Relaxed structures from a DFT study of N on O's site in amorphous In-Ga-Zn oxide (In:Ga:Zn = 5:1:6)

They can include metastable forms and reference structures, such as a clean host or a free molecule. Learned potentials proposed many of the starting structures, and made any amorphous part.

A periodic cell (Ga6In30NO89Zn36, charge +1), relaxed in r2SCAN:
162
Lattice="12.7451 0 0 0 12.7451 0 0 0 12.7451" pbc="T T T"
O 6.214 1.538 0.049
O 6.793 4.486 0.155
Ga 2.952 5.109 0.158
O 9.004 12.531 0.183
O 10.557 6.258 0.296
O 1.148 11.546 0.288
O 3.759 3.478 0.549
O 4.125 6.46 0.511
O 4.774 10.972 0.478
O 9.391 8.932 0.551
Zn 11.329 9.239 0.79
O 1.281 1.755 0.869
Zn 8.605 4.011 0.863
O 1.385 5.649 1.028
Zn 12.499 2.914 1.103
Zn 2.992 11.618 1.086
Zn 12.39 12.524 1.107
Zn 8.998 10.854 1.23
In 5.795 3.082 1.434
O 2.565 9.412 1.396
O 11.003 11.091 1.381
In 9.153 7.037 1.639
O 7.112 7.107 1.728
In 9.389 1.266 1.84
Zn 3.324 7.607 1.786
In 5.733 9.579 1.877
O 11.502 1.291 2.023
O 7.729 2.566 2.166
In 2.657 2.285 2.253
O 9.12 4.994 2.417
O 12.224 8.696 2.443
O 7.712 10.048 2.481
O 2.975 12.648 2.8
O 4.642 2.153 2.901
O 12.298 3.904 2.858
O 2.837 4.241 3.073
O 4.848 8.051 3.083
In 1.32 9.406 3.087
In 1.111 5.424 3.238
O 0.423 11.388 3.185
O 9.123 12.35 3.209
O 2.084 7.332 3.332
O 5.957 4.626 3.374
Zn 6.275 6.638 3.427
O 5.363 11.014 3.506
In 11.058 11.398 3.497
Zn 10.671 4.928 3.582
O 9.688 7.568 3.583
In 4.874 0.302 3.697
Zn 7.364 11.486 3.827
In 7.926 3.704 3.928
O 1.344 1.711 4.04
In 11.866 2.13 4.008
O 9.728 2.406 3.961
Ga 11.411 8.128 3.961
Ga 1.55 12.576 3.978
O 12.008 6.277 4.141
Zn 8.47 9.059 4.063
Ga 4.283 4.349 4.217
O 6.835 0.51 4.545
O 2.617 9.804 4.738
O 10.397 9.821 4.684
In 3.561 7.79 4.821
O 11.274 0.213 4.897
Zn 9.231 0.778 4.865
O 7.319 7.484 4.911
O 9.283 4.866 5.166
Zn 4.498 10.543 5.204
O 4.306 5.905 5.316
Zn 9.029 6.735 5.422
O 12.615 8.583 5.387
O 1.465 4.971 5.453
O 7.608 10.229 5.48
O 3.891 3.168 5.625
O 1.364 12.138 5.792
O 4.348 12.504 5.765
In 1.787 2.928 5.896
O 7.114 3.075 5.942
O 12.488 2.414 6.143
In 0.117 6.506 6.094
Zn 6.623 8.552 6.324
O 4.708 8.947 6.293
Zn 12.487 0.363 6.367
In 6.349 0.747 6.509
O 2.035 7.481 6.513
In 1.549 9.611 6.561
O 8.715 0.285 6.682
O 10.245 7.478 6.745
In 11.022 9.406 6.708
Zn 5.5 3.613 6.777
Zn 8.624 4.008 6.761
Ga 8.231 11.191 6.885
Ga 2.864 12.486 6.88
In 3.029 5.668 7.045
O 2.271 1.373 7.558
Zn 11.729 3.459 7.605
O 11.991 5.356 7.567
O 2.891 10.852 7.737
O 6.669 11.717 7.72
O 9.615 10.521 7.844
O 5.272 1.805 7.884
O 9.79 2.929 7.875
O 4.581 4.641 8.096
N 12.738 9.75 8.054
O 11.907 0.142 8.172
O 1.917 4.159 8.171
In 9.961 0.882 8.283
O 8.389 5.495 8.273
O 6.562 8.437 8.308
Zn 4.538 8.753 8.296
In 10.461 6.294 8.524
In 3.453 2.787 8.737
O 3.449 7.175 8.854
O 0.109 8.493 8.883
Zn 0.774 1.221 9.008
Zn 12.44 11.285 9.261
O 12.261 2.746 9.392
Zn 8.831 3.845 9.435
In 7.208 6.839 9.413
Zn 6.013 1.55 9.619
Zn 9.564 9.773 9.639
In 6.464 10.916 9.6
Zn 2.72 10.837 9.704
Zn 4.132 5.55 9.821
O 4.601 10.103 9.844
O 10.15 7.836 9.903
O 1.335 12.19 9.912
In 1.771 7.538 10.017
O 7.516 2.748 10.203
In 0.922 4.186 10.179
O 9.7 0.894 10.317
O 10.252 4.807 10.265
O 2.023 2.26 10.41
O 4.747 2.871 10.404
O 0.216 6.233 10.448
O 5.822 5.799 10.598
Zn 11.781 8.691 10.591
O 8.022 10.168 10.635
O 11.129 10.628 10.577
O 6.415 12.728 10.64
O 2.653 5.227 11.046
O 2.46 9.259 11.041
Zn 6.248 3.925 11.11
In 11.033 2.607 11.179
Zn 9.711 6.345 11.339
O 7.928 7.054 11.397
Zn 10.536 12.2 11.589
In 7.997 1.205 11.688
In 1.365 0.539 11.774
Zn 3.609 2.247 11.811
Zn 4.382 9.57 11.77
O 11.985 0.761 11.91
O 12.447 3.902 12.129
Zn 7.876 8.929 12.065
O 3.418 0.379 12.259
O 12.601 8.375 12.3
Zn 5.304 12.644 12.354
In 12.53 6.087 12.536
O 5.928 8.706 12.582
Zn 1.322 9.65 12.61
O 9.475 2.577 12.662
In 6.15 6.549 12.689

A periodic cell (Ga6In30NO89Zn36, charge +1), relaxed in HSE06:
162
Lattice="12.7451 0 0 0 12.7451 0 0 0 12.7451" pbc="T T T"
O 6.243 1.535 0.061
O 6.775 4.474 0.166
Ga 2.963 5.089 0.179
O 9.015 12.545 0.183
O 10.585 6.31 0.286
O 1.151 11.557 0.291
O 4.127 6.446 0.518
O 4.779 10.979 0.473
O 3.776 3.463 0.572
O 9.378 8.934 0.556
Zn 11.318 9.22 0.82
O 1.307 1.775 0.857
Zn 8.588 4.001 0.865
O 1.386 5.641 1.03
Zn 12.516 2.916 1.104
Zn 2.998 11.642 1.08
Zn 12.369 12.513 1.098
Zn 9.003 10.858 1.234
In 5.803 3.06 1.441
O 2.564 9.408 1.395
O 10.999 11.082 1.416
In 9.165 7.03 1.639
O 7.135 7.073 1.705
In 9.396 1.264 1.847
Zn 3.33 7.605 1.788
In 5.721 9.601 1.88
O 11.502 1.294 2.019
O 7.74 2.565 2.178
In 2.667 2.284 2.254
O 9.138 4.994 2.4
O 12.243 8.691 2.464
O 7.695 10.063 2.479
O 2.973 12.643 2.815
O 4.645 2.121 2.884
O 12.313 3.897 2.865
O 2.834 4.23 3.079
O 4.847 8.065 3.076
In 1.332 9.409 3.073
In 1.118 5.419 3.232
O 0.419 11.376 3.198
O 9.125 12.362 3.221
O 2.088 7.324 3.337
O 5.954 4.622 3.379
Zn 6.279 6.644 3.401
O 5.35 11.02 3.508
In 11.059 11.4 3.515
Zn 10.678 4.916 3.578
O 9.704 7.579 3.571
In 4.862 0.296 3.716
Zn 7.358 11.488 3.838
In 7.929 3.71 3.926
O 1.341 1.711 4.027
In 11.868 2.131 3.996
O 9.74 2.414 3.961
Ga 11.425 8.118 3.971
Ga 1.537 12.578 3.97
O 12.023 6.263 4.138
Zn 8.474 9.065 4.053
Ga 4.281 4.36 4.217
O 6.808 0.499 4.571
O 10.424 9.821 4.693
In 3.558 7.781 4.819
O 2.584 9.778 4.75
O 11.285 0.227 4.885
Zn 9.244 0.789 4.873
O 7.319 7.498 4.88
O 9.278 4.869 5.149
Zn 4.469 10.533 5.194
O 4.29 5.905 5.32
Zn 9.019 6.734 5.399
O 12.587 8.528 5.432
O 1.481 4.955 5.458
O 7.625 10.237 5.483
O 3.885 3.166 5.609
O 1.358 12.162 5.781
O 4.334 12.49 5.775
In 1.795 2.914 5.867
O 7.12 3.101 5.92
O 12.501 2.438 6.133
In 0.14 6.474 6.082
Zn 6.619 8.543 6.307
O 4.701 8.939 6.279
Zn 12.49 0.394 6.359
In 6.323 0.7 6.522
O 2.04 7.461 6.525
In 1.537 9.576 6.57
O 8.73 0.287 6.695
In 11.009 9.374 6.718
Zn 5.495 3.59 6.765
Zn 8.624 4.011 6.751
O 10.143 7.504 6.778
Ga 8.253 11.194 6.883
Ga 2.842 12.481 6.877
In 3.03 5.649 7.047
O 11.952 5.392 7.544
O 2.279 1.38 7.551
Zn 11.749 3.484 7.615
O 2.859 10.847 7.726
O 6.692 11.706 7.73
O 9.626 10.513 7.834
O 5.287 1.796 7.877
O 9.8 2.942 7.87
N 12.729 9.74 8.043
O 4.572 4.624 8.091
O 11.9 0.176 8.162
O 1.922 4.172 8.201
In 9.967 0.912 8.28
O 8.366 5.479 8.278
O 6.546 8.358 8.282
Zn 4.562 8.726 8.296
In 10.416 6.302 8.511
In 3.448 2.787 8.736
O 3.437 7.169 8.87
O 0.115 8.537 8.899
Zn 0.775 1.234 9.015
Zn 12.427 11.302 9.227
O 12.266 2.773 9.41
Zn 8.844 3.846 9.438
In 7.18 6.799 9.413
Zn 6.03 1.572 9.619
Zn 9.549 9.768 9.63
In 6.46 10.95 9.614
Zn 2.719 10.844 9.692
Zn 4.108 5.537 9.829
O 4.616 10.111 9.833
O 10.169 7.844 9.898
O 1.324 12.192 9.914
In 1.762 7.59 9.98
O 7.522 2.761 10.223
In 0.941 4.183 10.206
O 10.25 4.842 10.248
O 9.704 0.927 10.307
O 2.016 2.24 10.406
O 4.736 2.849 10.396
O 0.298 6.243 10.482
O 11.113 10.651 10.55
O 6.433 0 10.643
O 5.801 5.789 10.608
Zn 11.772 8.727 10.603
O 7.991 10.134 10.612
O 2.467 9.272 11.028
Zn 6.226 3.915 11.123
O 2.686 5.114 11.079
In 11.05 2.608 11.191
Zn 9.723 6.377 11.333
O 7.913 7.037 11.376
Zn 10.532 12.223 11.563
In 8.011 1.223 11.697
In 1.367 0.531 11.775
Zn 3.578 2.267 11.809
Zn 4.398 9.577 11.762
O 11.993 0.767 11.91
O 12.44 3.915 12.13
Zn 7.863 8.906 12.059
O 3.416 0.386 12.256
O 12.599 8.4 12.305
Zn 5.303 12.665 12.35
In 12.548 6.102 12.536
O 5.918 8.696 12.607
Zn 1.334 9.657 12.604
O 9.487 2.58 12.661
In 6.145 6.539 12.691

A periodic cell (Ga6In30NO89Zn36, net moment 1 μB), relaxed in r2SCAN:
162
Lattice="12.7451 0 0 0 12.7451 0 0 0 12.7451" pbc="T T T"
O 6.204 1.594 0.011
O 6.802 4.519 0.17
Ga 2.963 5.154 0.171
O 8.998 12.544 0.177
O 10.538 6.272 0.301
O 1.155 11.539 0.261
O 3.763 3.512 0.524
O 4.139 6.493 0.548
O 4.793 11.018 0.491
O 9.374 8.939 0.588
O 1.284 1.761 0.823
Zn 11.322 9.244 0.791
Zn 8.611 4.02 0.854
O 1.381 5.686 1.012
Zn 12.491 2.893 1.121
Zn 2.99 11.649 1.059
Zn 12.405 12.535 1.085
Zn 8.98 10.878 1.243
O 10.997 11.103 1.34
In 5.792 3.108 1.436
O 2.587 9.463 1.483
In 9.141 7.027 1.652
O 7.104 7.1 1.735
In 9.391 1.278 1.843
Zn 3.297 7.625 1.818
In 5.679 9.61 1.908
O 11.503 1.262 2.067
In 2.66 2.319 2.204
O 7.719 2.568 2.157
O 9.107 4.983 2.42
O 12.229 8.742 2.489
O 7.668 10.069 2.482
O 12.278 3.89 2.844
O 2.975 12.68 2.764
O 4.638 2.147 2.87
O 2.862 4.289 3.013
O 4.812 8.067 3.108
In 1.318 9.466 3.138
In 1.103 5.412 3.204
O 0.413 11.447 3.16
O 9.094 12.349 3.184
O 5.938 4.632 3.379
Zn 6.226 6.647 3.419
O 2.047 7.346 3.356
In 11.046 11.434 3.444
Zn 10.662 4.902 3.571
O 9.681 7.523 3.603
O 5.306 11.003 3.564
In 4.855 0.306 3.699
O 1.331 1.802 3.948
In 7.91 3.695 3.925
Zn 7.332 11.472 3.857
Ga 1.531 12.677 3.912
O 9.703 2.386 3.962
Ga 11.408 8.09 3.966
Zn 8.453 9.049 4.018
In 11.845 2.125 4.08
O 12.012 6.241 4.099
Ga 4.253 4.38 4.221
O 6.823 0.507 4.54
O 10.367 9.816 4.556
O 11.23 0.182 4.929
Zn 9.193 0.758 4.866
O 7.272 7.523 4.869
In 3.509 7.812 4.857
O 2.493 9.779 4.867
O 9.255 4.861 5.169
O 4.297 5.93 5.326
Zn 4.37 10.568 5.257
O 1.527 4.959 5.43
Zn 8.944 6.716 5.411
O 7.648 10.239 5.494
O 3.866 3.163 5.594
O 12.436 8.43 5.557
O 1.422 12.345 5.7
O 4.342 12.537 5.777
In 1.748 2.884 5.866
O 7.097 3.061 5.921
O 12.442 2.582 6.083
In 0.137 6.403 6.061
Zn 6.616 8.595 6.305
O 4.692 8.957 6.298
Zn 12.353 12.485 6.406
In 6.316 0.741 6.507
O 1.99 7.462 6.561
In 10.799 9.438 6.593
O 8.667 0.309 6.703
Zn 5.476 3.577 6.746
Zn 8.573 4.019 6.772
O 9.901 7.59 6.849
In 1.423 9.531 6.766
Ga 8.182 11.216 6.93
Ga 2.83 12.526 6.874
In 3.046 5.671 7.071
O 12.413 10.61 7.203
O 11.879 5.418 7.536
O 2.264 1.426 7.564
Zn 11.693 3.493 7.594
O 2.813 10.88 7.689
O 6.6 11.714 7.721
O 5.257 1.804 7.889
O 9.747 2.984 7.902
O 9.553 10.544 7.891
O 4.597 4.603 8.08
O 11.882 0.287 8.197
O 1.913 4.226 8.222
In 9.943 0.942 8.277
O 8.292 5.483 8.268
O 6.559 8.472 8.295
Zn 4.535 8.745 8.291
In 10.344 6.334 8.508
In 3.427 2.795 8.735
O 3.546 7.113 8.841
Zn 0.723 1.257 8.953
Zn 12.447 11.242 9.143
N 0.838 9.16 9.211
O 12.231 2.82 9.401
In 7.144 6.852 9.391
Zn 8.817 3.889 9.481
Zn 5.994 1.569 9.625
In 6.422 10.903 9.604
Zn 9.596 9.766 9.693
Zn 2.52 10.622 9.659
Zn 4.175 5.472 9.815
O 4.551 10.09 9.816
O 10.387 7.928 9.898
O 1.314 12.197 9.85
In 1.91 7.465 10.099
O 7.505 2.758 10.209
In 0.907 4.215 10.195
O 10.203 4.938 10.242
O 9.695 0.933 10.322
O 1.998 2.284 10.407
O 4.725 2.906 10.404
O 0.239 6.241 10.456
Zn 12.069 8.811 10.475
O 11.145 10.691 10.52
O 5.834 5.796 10.635
O 8.013 10.194 10.628
O 6.405 12.735 10.631
O 2.675 5.295 11.054
In 11.045 2.594 11.19
Zn 6.248 3.909 11.152
O 2.584 9.164 11.239
Zn 9.771 6.523 11.318
O 7.946 7.139 11.328
Zn 10.541 12.212 11.56
In 1.361 0.508 11.711
In 7.998 1.209 11.681
Zn 3.566 2.273 11.8
Zn 4.425 9.604 11.778
O 11.984 0.769 11.928
O 12.422 3.915 12.149
Zn 7.875 8.983 12.083
O 3.41 0.405 12.251
O 12.588 8.393 12.328
Zn 5.295 12.686 12.34
In 12.51 6.112 12.522
O 5.948 8.74 12.613
O 9.481 2.586 12.666
In 6.16 6.584 12.683
Zn 1.341 9.613 12.684

A periodic cell (Ga6In30NO89Zn36, net moment 1 μB), relaxed in HSE06:
162
Lattice="12.7451 0 0 0 12.7451 0 0 0 12.7451" pbc="T T T"
O 6.228 1.585 0.025
O 6.78 4.506 0.183
Ga 2.97 5.138 0.185
O 9.013 12.555 0.173
O 10.57 6.337 0.298
O 1.157 11.558 0.27
O 3.78 3.5 0.538
O 4.796 11.021 0.495
O 4.133 6.487 0.552
O 9.364 8.944 0.601
O 1.321 1.79 0.802
Zn 11.32 9.221 0.818
Zn 8.591 4.009 0.854
O 1.382 5.674 1.02
Zn 12.513 2.898 1.125
Zn 2.994 11.664 1.059
Zn 12.378 12.523 1.078
Zn 8.985 10.884 1.25
In 5.799 3.085 1.445
O 10.996 11.091 1.372
O 2.574 9.456 1.482
In 9.149 7.025 1.654
O 7.121 7.072 1.721
In 9.4 1.279 1.848
Zn 3.302 7.623 1.831
In 5.668 9.626 1.919
O 11.505 1.274 2.055
In 2.671 2.327 2.208
O 7.73 2.569 2.167
O 9.125 4.986 2.399
O 12.25 8.739 2.512
O 7.652 10.081 2.482
O 2.974 12.675 2.775
O 4.64 2.113 2.852
O 12.29 3.892 2.851
O 2.863 4.285 3.019
O 4.809 8.082 3.115
In 1.331 9.467 3.146
In 1.111 5.409 3.21
O 0.41 11.437 3.178
O 9.092 12.36 3.188
O 5.935 4.63 3.385
Zn 6.229 6.658 3.409
O 2.054 7.338 3.366
In 11.046 11.433 3.458
Zn 10.669 4.905 3.565
O 9.7 7.532 3.593
O 5.29 11.01 3.567
In 4.837 0.3 3.726
O 1.326 1.809 3.92
In 7.915 3.708 3.921
Zn 7.322 11.476 3.865
Ga 1.519 12.684 3.896
O 9.71 2.398 3.956
Ga 11.424 8.084 3.979
Zn 8.457 9.054 4.011
In 11.845 2.136 4.069
O 12.031 6.238 4.102
Ga 4.252 4.391 4.224
O 6.793 0.497 4.57
O 10.38 9.816 4.56
O 11.233 0.205 4.899
Zn 9.202 0.772 4.867
O 7.283 7.532 4.854
In 3.491 7.803 4.877
O 2.452 9.754 4.907
O 9.255 4.871 5.15
Zn 4.333 10.547 5.244
O 4.281 5.926 5.333
O 1.526 4.93 5.438
Zn 8.956 6.727 5.402
O 7.655 10.248 5.495
O 3.859 3.153 5.577
O 12.418 8.397 5.596
O 1.429 12.414 5.686
In 1.753 2.858 5.835
O 4.33 12.51 5.8
O 7.103 3.094 5.899
O 12.455 2.587 6.072
In 0.146 6.378 6.06
Zn 6.613 8.587 6.297
O 4.688 8.95 6.296
Zn 12.352 12.518 6.38
In 6.29 0.696 6.523
O 1.994 7.422 6.555
In 10.799 9.434 6.592
O 8.687 0.308 6.711
Zn 5.469 3.556 6.733
Zn 8.574 4.031 6.758
In 1.371 9.481 6.835
O 9.884 7.602 6.857
Ga 8.201 11.22 6.923
Ga 2.808 12.513 6.879
In 3.037 5.646 7.073
O 12.384 10.662 7.14
O 11.859 5.434 7.526
O 2.279 1.428 7.573
Zn 11.712 3.505 7.597
O 2.754 10.879 7.718
O 6.63 11.709 7.738
O 5.277 1.798 7.885
O 9.752 2.997 7.892
O 9.548 10.522 7.882
O 4.582 4.585 8.074
O 11.878 0.335 8.18
In 9.944 0.975 8.272
O 1.92 4.235 8.261
O 8.286 5.483 8.267
O 6.56 8.407 8.284
Zn 4.567 8.721 8.3
In 10.328 6.342 8.497
In 3.423 2.795 8.737
O 3.544 7.113 8.863
Zn 0.726 1.277 8.958
N 0.726 8.975 9.043
Zn 12.406 11.283 9.073
O 12.23 2.845 9.422
In 7.139 6.821 9.403
Zn 8.825 3.895 9.472
Zn 6.012 1.591 9.629
In 6.455 10.938 9.625
Zn 9.585 9.753 9.68
Zn 2.642 10.743 9.699
Zn 4.16 5.467 9.819
O 4.602 10.111 9.817
O 10.373 7.921 9.889
O 1.286 12.163 9.859
In 1.908 7.502 10.079
O 7.513 2.773 10.23
In 0.921 4.213 10.221
O 10.195 4.966 10.229
O 9.697 0.954 10.31
O 1.982 2.258 10.403
O 4.711 2.883 10.401
O 0.297 6.242 10.499
Zn 12.045 8.827 10.469
O 11.149 10.701 10.473
O 6.429 0.008 10.637
O 5.823 5.788 10.641
O 8.009 10.172 10.634
O 2.693 5.221 11.079
In 11.061 2.589 11.205
Zn 6.226 3.901 11.163
O 2.576 9.228 11.175
Zn 9.774 6.534 11.319
O 7.931 7.118 11.332
Zn 10.539 12.222 11.524
In 1.355 0.5 11.713
In 8.012 1.225 11.691
Zn 3.537 2.277 11.804
Zn 4.426 9.601 11.784
O 11.989 0.763 11.922
Zn 7.86 8.956 12.091
O 3.409 0.387 12.204
O 12.412 3.921 12.153
O 12.596 8.426 12.315
Zn 5.298 12.696 12.339
In 12.529 6.122 12.531
O 5.932 8.727 12.639
O 9.489 2.587 12.664
In 6.15 6.571 12.693
Zn 1.355 9.633 12.665

A periodic cell (Ga6In30NO89Zn36, charge -1), relaxed in r2SCAN:
162
Lattice="12.7451 0 0 0 12.7451 0 0 0 12.7451" pbc="T T T"
O 6.22 1.554 0.013
O 6.815 4.495 0.147
Ga 2.994 5.145 0.191
O 1.17 11.488 0.198
O 8.995 12.532 0.164
O 10.576 6.298 0.298
O 3.767 3.471 0.531
O 4.795 11.001 0.49
O 9.386 8.953 0.606
O 4.215 6.386 0.705
O 1.267 1.715 0.83
Zn 8.62 4.015 0.842
Zn 11.346 9.272 0.768
O 1.394 5.682 1.004
Zn 12.498 2.895 1.11
Zn 2.981 11.617 1.064
Zn 12.45 12.531 1.089
Zn 8.977 10.883 1.264
O 11.004 11.123 1.323
In 5.799 3.091 1.415
O 2.606 9.538 1.601
In 9.171 7.028 1.653
In 9.39 1.272 1.828
O 7.14 7.06 1.755
Zn 3.288 7.665 1.776
In 5.657 9.62 1.935
O 11.496 1.266 2.055
O 7.725 2.569 2.144
In 2.675 2.312 2.179
O 9.13 4.974 2.405
O 12.212 8.789 2.515
O 7.655 10.062 2.5
O 2.974 12.699 2.743
O 12.273 3.895 2.829
O 4.655 2.141 2.865
O 2.871 4.279 2.997
O 4.808 8.069 3.118
O 0.405 11.49 3.125
In 1.114 5.41 3.186
In 1.298 9.484 3.204
O 9.08 12.337 3.158
O 2.038 7.353 3.336
O 5.949 4.628 3.378
Zn 6.212 6.651 3.422
In 11.04 11.435 3.433
Zn 10.672 4.917 3.564
O 9.679 7.517 3.618
O 5.281 10.991 3.605
In 4.861 0.297 3.683
O 1.319 1.841 3.906
In 7.913 3.705 3.914
Zn 7.317 11.452 3.879
Ga 1.521 12.719 3.877
O 9.682 2.383 3.963
Ga 11.402 8.094 3.982
Zn 8.446 9.039 4.028
In 11.825 2.136 4.066
O 12.024 6.249 4.078
Ga 4.258 4.381 4.208
O 6.838 0.499 4.539
O 10.356 9.826 4.558
O 11.194 0.195 4.907
Zn 9.154 0.751 4.853
O 7.258 7.528 4.885
In 3.482 7.815 4.854
O 2.429 9.768 4.949
O 9.255 4.872 5.165
O 4.299 5.931 5.309
Zn 4.282 10.582 5.309
O 1.523 4.937 5.397
Zn 8.931 6.721 5.429
O 7.648 10.236 5.516
O 3.868 3.168 5.585
O 12.388 8.399 5.602
O 1.404 12.457 5.666
O 4.336 12.579 5.748
In 1.741 2.878 5.839
O 7.102 3.069 5.911
In 0.146 6.377 6.048
O 12.427 2.596 6.065
Zn 6.593 8.613 6.312
O 4.675 8.947 6.304
Zn 12.333 12.514 6.377
In 6.299 0.721 6.503
O 1.993 7.413 6.529
In 10.78 9.46 6.604
O 8.628 0.306 6.709
Zn 5.477 3.566 6.736
Zn 8.566 4.033 6.771
Ga 2.813 12.579 6.833
O 9.817 7.64 6.881
In 1.377 9.456 6.94
Ga 8.155 11.21 6.965
In 3.063 5.658 7.066
O 12.381 10.669 7.156
O 2.261 1.469 7.548
O 11.823 5.42 7.492
Zn 11.68 3.494 7.589
O 2.871 10.931 7.595
O 6.559 11.691 7.737
O 5.258 1.796 7.884
O 9.732 2.993 7.907
O 9.543 10.571 7.916
O 4.614 4.589 8.085
O 11.858 0.343 8.166
O 1.918 4.236 8.216
In 9.91 0.947 8.272
O 8.272 5.5 8.271
O 6.52 8.516 8.33
Zn 4.487 8.729 8.287
In 10.335 6.368 8.504
In 3.433 2.806 8.737
O 3.561 7.078 8.815
Zn 0.71 1.298 8.929
Zn 12.425 11.289 9.094
N 1.025 9.239 9.19
O 12.236 2.855 9.4
In 7.146 6.882 9.405
Zn 8.82 3.913 9.49
Zn 2.453 10.667 9.524
Zn 5.998 1.537 9.618
In 6.336 10.837 9.608
Zn 9.599 9.773 9.717
Zn 4.177 5.479 9.826
O 1.292 12.27 9.791
O 10.451 7.962 9.892
O 4.415 10.062 9.869
In 1.962 7.541 10.115
O 7.513 2.748 10.19
In 0.937 4.23 10.204
O 10.2 4.981 10.23
O 9.7 0.93 10.321
O 2.006 2.291 10.403
O 4.748 2.877 10.4
O 0.306 6.254 10.442
Zn 12.183 8.883 10.383
O 11.156 10.716 10.492
O 5.841 5.811 10.644
O 7.969 10.151 10.601
O 6.392 12.694 10.614
Zn 6.256 3.914 11.12
O 2.726 5.2 11.083
In 11.063 2.592 11.188
Zn 9.82 6.58 11.314
O 7.974 7.142 11.33
Zn 10.558 12.212 11.57
In 1.369 0.49 11.687
In 7.998 1.195 11.664
O 2.771 8.57 11.721
Zn 3.561 2.271 11.781
Zn 4.42 9.512 11.825
O 11.996 0.769 11.922
O 12.425 3.926 12.146
Zn 7.889 8.986 12.101
O 3.412 0.402 12.245
O 12.583 8.427 12.295
Zn 5.288 12.661 12.326
In 12.551 6.157 12.494
O 9.484 2.58 12.649
In 6.178 6.571 12.709
O 5.994 8.724 12.659
Zn 1.422 9.541 12.701

A periodic cell (Ga6In30NO89Zn36, charge -1), relaxed in HSE06:
162
Lattice="12.7451 0 0 0 12.7451 0 0 0 12.7451" pbc="T T T"
O 6.25 1.549 0.026
O 6.791 4.486 0.16
Ga 2.993 5.129 0.21
O 1.174 11.504 0.217
O 9.009 12.545 0.16
O 10.598 6.348 0.286
O 4.797 11.003 0.493
O 3.784 3.468 0.559
O 9.367 8.955 0.602
O 4.197 6.399 0.685
O 1.295 1.751 0.821
Zn 8.599 4.003 0.843
Zn 11.329 9.249 0.789
O 1.388 5.671 1.015
Zn 12.516 2.904 1.123
Zn 2.987 11.626 1.074
Zn 12.42 12.521 1.076
Zn 8.981 10.888 1.263
In 5.805 3.067 1.421
O 11 11.109 1.356
In 9.174 7.02 1.642
O 2.595 9.525 1.602
O 7.153 7.031 1.733
In 9.397 1.273 1.834
Zn 3.295 7.657 1.802
In 5.651 9.635 1.937
O 11.496 1.266 2.058
In 2.684 2.313 2.191
O 7.733 2.571 2.157
O 9.144 4.976 2.385
O 12.237 8.767 2.515
O 7.642 10.074 2.494
O 12.283 3.89 2.846
O 2.974 12.695 2.762
O 4.659 2.114 2.853
O 2.862 4.273 3.014
O 4.811 8.081 3.12
In 1.115 5.408 3.197
In 1.304 9.479 3.205
O 0.4 11.472 3.155
O 9.08 12.35 3.164
O 5.942 4.631 3.394
Zn 6.223 6.658 3.405
O 2.046 7.341 3.353
In 11.037 11.444 3.446
Zn 10.673 4.907 3.56
O 9.693 7.526 3.592
O 5.275 11.003 3.601
In 4.853 0.297 3.705
O 1.316 1.837 3.899
In 7.911 3.71 3.914
Zn 7.312 11.456 3.882
Ga 1.512 12.718 3.873
O 9.69 2.39 3.962
Ga 11.413 8.085 3.973
Zn 8.45 9.046 4.014
In 11.825 2.135 4.068
O 12.032 6.241 4.081
Ga 4.252 4.397 4.218
O 10.365 9.826 4.547
O 6.823 0.493 4.567
O 11.2 0.203 4.902
Zn 9.157 0.763 4.858
O 7.274 7.535 4.863
In 3.476 7.809 4.867
O 2.42 9.751 4.949
O 9.249 4.873 5.146
O 4.274 5.932 5.329
Zn 4.272 10.574 5.301
O 1.519 4.934 5.419
Zn 8.944 6.725 5.404
O 7.652 10.244 5.513
O 3.856 3.167 5.574
O 12.388 8.388 5.591
O 1.41 12.483 5.663
In 1.741 2.871 5.82
O 4.336 12.571 5.759
O 7.1 3.092 5.898
In 0.144 6.379 6.045
O 12.438 2.609 6.058
Zn 6.594 8.598 6.298
O 4.675 8.943 6.296
Zn 12.338 12.512 6.372
In 6.291 0.697 6.518
O 1.983 7.412 6.542
In 10.785 9.448 6.581
O 8.651 0.306 6.726
Zn 5.463 3.553 6.732
Zn 8.568 4.034 6.758
Ga 2.809 12.588 6.833
O 9.84 7.629 6.858
In 1.37 9.457 6.936
Ga 8.172 11.214 6.954
In 3.04 5.649 7.079
O 12.376 10.662 7.124
O 2.273 1.481 7.547
O 11.825 5.441 7.491
Zn 11.702 3.513 7.596
O 2.848 10.939 7.585
O 6.585 11.688 7.745
O 5.274 1.792 7.881
O 9.743 2.999 7.895
O 9.543 10.533 7.885
O 4.589 4.58 8.086
O 11.864 0.342 8.163
In 9.935 0.971 8.269
O 1.917 4.245 8.253
O 8.272 5.497 8.262
O 6.519 8.428 8.302
Zn 4.519 8.697 8.292
In 10.323 6.372 8.487
In 3.425 2.81 8.745
O 3.529 7.076 8.829
Zn 0.715 1.296 8.944
Zn 12.446 11.27 9.077
N 0.991 9.266 9.166
O 12.234 2.861 9.42
In 7.138 6.839 9.409
Zn 8.836 3.913 9.478
Zn 2.459 10.671 9.513
Zn 6.014 1.563 9.622
In 6.337 10.88 9.62
Zn 9.583 9.77 9.693
Zn 4.145 5.484 9.838
O 1.294 12.269 9.81
O 10.444 7.962 9.869
O 4.447 10.068 9.851
In 1.931 7.593 10.082
O 7.521 2.766 10.211
In 0.942 4.223 10.227
O 10.197 5.012 10.206
O 9.705 0.956 10.311
O 1.995 2.275 10.403
O 4.736 2.858 10.399
Zn 12.152 8.899 10.397
O 0.359 6.257 10.476
O 11.137 10.724 10.465
O 5.821 5.803 10.648
O 7.942 10.12 10.575
O 6.407 12.713 10.619
Zn 6.234 3.908 11.131
O 2.737 5.11 11.115
In 11.084 2.574 11.209
Zn 9.822 6.592 11.303
O 7.959 7.118 11.322
Zn 10.553 12.225 11.536
In 1.38 0.483 11.7
In 8.013 1.212 11.672
O 2.752 8.636 11.66
Zn 3.53 2.296 11.79
Zn 4.428 9.515 11.82
O 12.007 0.757 11.926
O 12.414 3.931 12.149
Zn 7.87 8.961 12.088
O 3.414 0.415 12.251
O 12.58 8.442 12.295
Zn 5.287 12.679 12.329
In 12.564 6.165 12.502
O 9.496 2.579 12.652
In 6.164 6.561 12.712
O 5.981 8.713 12.677
Zn 1.418 9.548 12.708
